Relaxed surfaces of CaMnSb3 (Pbcm)

Miller indices refer to the conventional cell with roughly a = 13.4 Å, b = 6.3 Å, c = 6.0 Å. A slab's termination, or an adsorbate's site, needn't be the most stable one. Unless it was free, the lattice is the bulk crystal's, which may come from another functional.

A (211) slab (12 Ca, 12 Mn and 36 Sb atoms), relaxed in r2SCAN:
60
Lattice="8.7643 0 0 0.2499 16.0401 0 0 0 26.1435" pbc="T T F"
Sb 7.906 12.62 7.53
Mn 1.472 11.175 8.035
Sb 4.233 11.269 8.317
Sb 1.21 3.925 8.359
Sb 5.591 3.99 8.404
Sb 5.685 8.748 8.67
Sb 1.28 8.588 8.762
Ca 1.351 0.816 9.196
Mn 5.904 13.147 9.247
Ca 5.6 0.859 9.327
Mn 7.899 10.194 9.51
Ca 3.431 6.383 9.744
Sb 8.211 14.546 9.717
Ca 7.811 6.342 9.807
Sb 3.773 14.639 9.998
Sb 7.804 3.133 10.134
Sb 3.394 3.213 10.174
Sb 0.936 12.099 10.497
Mn 3.663 12.076 10.932
Sb 2.891 9.43 11.076
Mn 5.663 8.814 11.424
Sb 6.356 11.437 11.387
Sb 8.442 8.806 12.127
Sb 1.16 1.696 12.247
Sb 5.538 1.8 12.346
Sb 1.167 6.25 12.321
Sb 5.625 6.192 12.335
Ca 1.51 14.461 12.64
Ca 5.72 14.486 12.635
Mn 1.369 10.83 12.956
Mn 3.39 7.601 13.182
Ca 7.803 3.944 13.504
Ca 3.25 3.97 13.499
Sb 7.736 0.591 13.792
Sb 3.593 12.181 13.817
Sb 7.898 12.239 13.803
Sb 3.35 0.694 13.892
Sb 5.081 9.625 14.011
Mn 7.861 9.616 14.713
Sb 7.168 6.994 14.751
Sb 1.868 9.001 15.062
Mn 1.096 6.355 15.206
Sb 3.823 6.332 15.642
Sb 1.365 15.218 15.964
Sb 5.719 15.298 16.004
Sb 0.986 3.792 16.14
Ca 5.713 12.089 16.331
Sb 5.313 3.885 16.42
Ca 1.328 12.048 16.394
Mn 5.624 8.237 16.627
Ca 7.674 1.532 16.81
Ca 3.158 1.574 16.942
Mn 7.619 5.284 16.891
Sb 3.479 9.843 17.377
Sb 7.838 9.683 17.468
Sb 7.933 14.441 17.734
Sb 0.526 7.163 17.82
Sb 3.549 14.506 17.778
Mn 3.287 7.257 18.103
Sb 5.617 5.811 18.608

A (101) slab (8 Ca, 8 Mn and 24 Sb atoms), relaxed in r2SCAN with the first 20 atoms held:
40
Lattice="6.285 0 0 0 14.7596 0 0 0 25.3946" pbc="T T F"
Mn 0 6.641 10.781
Mn 3.143 6.641 10.781
Sb 1.571 4.379 11.027
Ca 1.571 9.974 10.985
Sb 4.714 2.238 11.178
Sb 0 12.916 11.283
Sb 3.143 12.916 11.283
Sb 4.714 8.784 11.557
Ca 1.571 1.025 11.698
Sb 4.714 4.969 12.324
Sb 1.571 7.263 13.071
Ca 4.714 11.207 13.696
Sb 1.571 3.448 13.838
Sb 0 14.075 14.111
Sb 3.143 14.075 14.111
Sb 1.571 9.993 14.217
Ca 4.714 2.257 14.41
Sb 4.714 7.852 14.368
Mn 0 5.591 14.613
Mn 3.143 5.591 14.613
Sb 1.574 4.742 7.532
Sb 1.571 1.304 8.325
Ca 4.714 8.764 8.445
Sb 4.713 5.508 8.525
Sb 0.111 11.762 8.631
Sb 3.031 11.762 8.631
Sb 1.571 7.55 8.674
Ca 4.713 14.689 8.853
Mn 3.196 3.283 9.164
Mn 6.232 3.284 9.163
Mn 0.054 8.949 16.23
Mn 3.089 8.948 16.231
Ca 1.571 12.302 16.542
Sb 4.714 4.681 16.721
Sb 3.254 0.47 16.764
Sb 6.173 0.47 16.764
Ca 1.571 3.468 16.949
Sb 1.571 6.723 16.869
Sb 4.714 10.928 17.07
Sb 4.716 7.489 17.863

A (111) slab (12 Ca, 12 Mn and 36 Sb atoms), relaxed in r2SCAN:
60
Lattice="8.7643 0 0 4.5071 14.1323 0 0 0 27.32" pbc="T T F"
Sb 9.999 6.618 7.306
Sb 6.027 6.864 7.53
Mn 8.247 8.41 8.165
Sb 1.175 2.01 8.379
Sb 5.526 2.094 8.394
Sb 10.091 10.449 8.38
Sb 3.506 7.683 8.772
Ca 3.266 4.582 9.049
Sb 6.497 10.253 9.131
Ca 7.857 4.767 9.193
Mn 3.754 10.187 9.48
Ca 10.055 13.35 9.907
Ca 5.674 13.395 10.031
Mn 5.999 7.755 10.171
Sb 3.356 1.708 10.322
Sb 7.732 1.738 10.279
Sb 8.722 7.811 10.817
Mn 10.149 10.107 11.096
Sb 7.813 11.525 11.477
Sb 10 5.321 11.587
Sb 5.698 5.433 11.631
Sb 12.32 11.664 11.713
Mn 3.425 7.006 11.909
Sb 5.081 9.176 12.313
Sb 5.553 0.885 12.71
Sb 1.155 1.004 12.772
Mn 7.857 9.268 13.069
Ca 3.389 3.448 13.218
Ca 7.731 3.451 13.202
Sb 10.653 8.747 13.473
Sb 7.126 6.742 13.844
Ca 5.626 12.041 14.099
Ca 10.048 12.038 14.115
Mn 9.922 6.222 14.248
Sb 3.352 0.353 14.545
Sb 7.719 0.471 14.607
Sb 3.934 6.313 15.004
Mn 5.589 8.483 15.408
Sb 5.459 3.825 15.604
Sb 3.317 10.057 15.686
Sb 7.779 10.168 15.73
Sb 9.966 3.965 15.84
Mn 7.63 5.382 16.22
Sb 9.057 7.678 16.501
Sb 5.659 13.782 16.995
Sb 10.047 13.751 17.038
Mn 3.016 7.735 17.146
Ca 3.341 2.095 17.286
Ca 7.724 2.14 17.41
Mn 5.261 5.303 17.836
Ca 9.922 10.723 18.124
Sb 2.518 5.237 18.186
Ca 5.748 10.907 18.267
Sb 5.508 7.806 18.547
Sb 7.688 5.041 18.937
Sb 12.253 13.395 18.923
Sb 7.84 13.48 18.938
Mn 9.531 7.079 19.152
Sb 2.986 8.625 19.788
Sb 7.78 8.872 20.011

A (001) slab (8 Ca, 8 Mn and 24 Sb atoms), relaxed in r2SCAN with the first 14 atoms held:
40
Lattice="6.285 0 0 0 13.4363 0 0 0 27.3687" pbc="T T F"
Mn 0 7.989 12.157
Mn 3.143 7.989 12.157
Sb 0 13.379 12.157
Sb 3.143 13.379 12.157
Sb 4.714 5.829 12.87
Ca 4.714 2.497 13.647
Sb 1.571 3.817 13.618
Ca 1.571 10.94 13.722
Sb 4.714 9.619 13.75
Sb 1.571 7.608 14.499
Sb 0 0.058 15.211
Sb 3.143 0.058 15.211
Mn 0 5.448 15.211
Mn 3.143 5.448 15.211
Sb 1.576 4 7.716
Ca 4.708 2.619 8.002
Sb 1.588 7.618 8.394
Mn 3.139 5.543 9.314
Mn 0.011 5.552 9.308
Sb 0.118 13.422 9.26
Sb 3.024 13.419 9.26
Sb 4.71 7.794 9.555
Ca 4.713 10.825 10.548
Sb 1.569 9.607 10.59
Ca 1.574 2.573 10.652
Sb 4.72 3.828 10.791
Sb 1.572 5.884 11.541
Sb 4.714 7.552 15.828
Sb 1.578 9.609 16.578
Ca 4.716 10.863 16.717
Ca 1.57 2.612 16.821
Sb 4.711 3.83 16.779
Sb 1.568 5.642 17.814
Sb 3.26 0.015 18.108
Sb 6.166 0.017 18.109
Mn 3.154 7.885 18.061
Mn 6.281 7.893 18.054
Sb 4.73 5.818 18.975
Ca 1.566 10.818 19.367
Sb 4.718 9.437 19.653

A (201) slab (12 Ca, 12 Mn and 36 Sb atoms, net moment 0.3 μB), relaxed in r2SCAN:
60
Lattice="6.285 0 0 0 18.1599 0 0 0 28.5871" pbc="T T F"
Sb 5.213 3.291 7.802
Sb 1.754 9.304 7.896
Ca 1.437 18.092 8.161
Sb 3.973 7.432 8.31
Sb 6.142 15.179 8.363
Sb 3.206 15.262 8.505
Sb 1.467 2.869 9.267
Mn 3.346 4.872 9.35
Ca 1.624 12.298 9.278
Mn 6.207 5.207 9.453
Mn 6.17 8.857 9.835
Sb 4.77 11.298 10.143
Mn 3.18 9.141 10.249
Ca 4.73 1.776 10.547
Sb 1.745 6.919 10.583
Sb 0.015 16.899 10.659
Sb 2.999 17.019 10.74
Ca 4.678 14.231 11.439
Sb 4.733 4.977 11.791
Sb 1.502 10.235 12.044
Sb 4.819 7.893 12.051
Sb 1.559 13.2 12.3
Ca 1.578 4.025 12.516
Sb 4.719 11.259 13.12
Sb 0.167 1.057 13.175
Sb 3.085 1.181 13.286
Ca 1.572 16.274 13.722
Sb 1.573 6.916 13.975
Mn 0.016 9.137 14.05
Mn 3.141 9.148 13.981
Mn 3.158 13.133 14.537
Mn 6.283 13.121 14.606
Sb 4.716 15.354 14.612
Ca 4.714 5.995 14.866
Sb 6.228 2.929 15.301
Sb 3.309 3.052 15.412
Sb 1.576 11.01 15.467
Ca 4.721 0.084 16.071
Sb 4.701 9.069 16.287
Sb 4.645 12.034 16.543
Sb 1.676 14.376 16.536
Sb 1.591 17.292 16.796
Ca 1.535 8.038 17.148
Sb 6.142 5.25 17.848
Sb 3.158 5.37 17.928
Ca 1.588 2.334 18.04
Sb 4.888 15.35 18.004
Mn 0.038 13.128 18.338
Sb 1.627 10.971 18.444
Mn 3.028 13.412 18.752
Mn 3.064 17.062 19.134
Mn 0.204 17.397 19.237
Sb 4.61 1.24 19.32
Ca 4.766 9.971 19.309
Sb 0.064 7.007 20.082
Sb 3 7.09 20.224
Sb 0.831 14.837 20.277
Ca 4.58 4.177 20.426
Sb 4.896 12.965 20.691
Sb 2.071 0.818 20.785

A (011) slab (12 Ca, 12 Mn and 36 Sb atoms), relaxed in r2SCAN:
60
Lattice="8.7643 0 0 0 13.4363 0 0 0 27.1392" pbc="T T F"
Sb 8.701 8.059 7.805
Sb 5.581 3.775 7.902
Sb 5.218 6.587 7.892
Sb 7.607 0.014 8.113
Sb 0.982 3.801 8.078
Sb 3.247 13.376 8.099
Mn 7.707 5.51 8.221
Mn 2.757 7.783 8.194
Ca 1.087 10.908 8.322
Ca 5.599 10.768 8.361
Sb 2.563 5.567 9.662
Sb 1.036 13.389 10.086
Sb 5.412 13.367 10.059
Ca 3.145 2.448 10.158
Sb 3.364 9.531 10.235
Ca 7.616 2.489 10.275
Mn 5.38 5.261 10.259
Sb 7.759 9.592 10.283
Mn 1.12 7.874 10.384
Sb 8.199 5.783 10.926
Sb 4.918 7.523 11.729
Ca 1.075 10.92 12.387
Ca 5.338 10.875 12.41
Sb 5.379 3.732 12.53
Sb 0.936 3.773 12.48
Mn 3.203 5.452 12.509
Mn 7.622 7.954 12.48
Sb 3.17 0.086 12.589
Sb 7.554 13.403 12.592
Sb 1.639 7.629 13.095
Sb 6.871 5.799 14.014
Sb 0.956 0.023 14.516
Sb 5.34 13.34 14.519
Mn 0.888 5.472 14.629
Mn 5.307 7.975 14.601
Sb 3.132 9.694 14.579
Sb 7.575 9.654 14.628
Ca 7.435 2.506 14.722
Ca 3.172 2.551 14.698
Sb 3.592 5.904 15.38
Sb 0.311 7.643 16.183
Mn 7.39 5.553 16.724
Sb 0.751 3.834 16.825
Ca 0.894 10.938 16.834
Sb 5.146 3.895 16.874
Mn 3.13 8.165 16.851
Sb 7.474 0.038 17.023
Ca 5.365 10.978 16.951
Sb 3.097 0.06 17.05
Sb 5.948 7.859 17.447
Ca 2.911 2.659 18.748
Ca 7.423 2.519 18.786
Mn 5.754 5.643 18.914
Mn 0.803 7.916 18.888
Sb 5.263 0.05 19.01
Sb 7.529 9.626 19.031
Sb 0.903 13.412 18.995
Sb 3.293 6.84 19.218
Sb 2.928 9.652 19.206
Sb 8.574 5.367 19.304
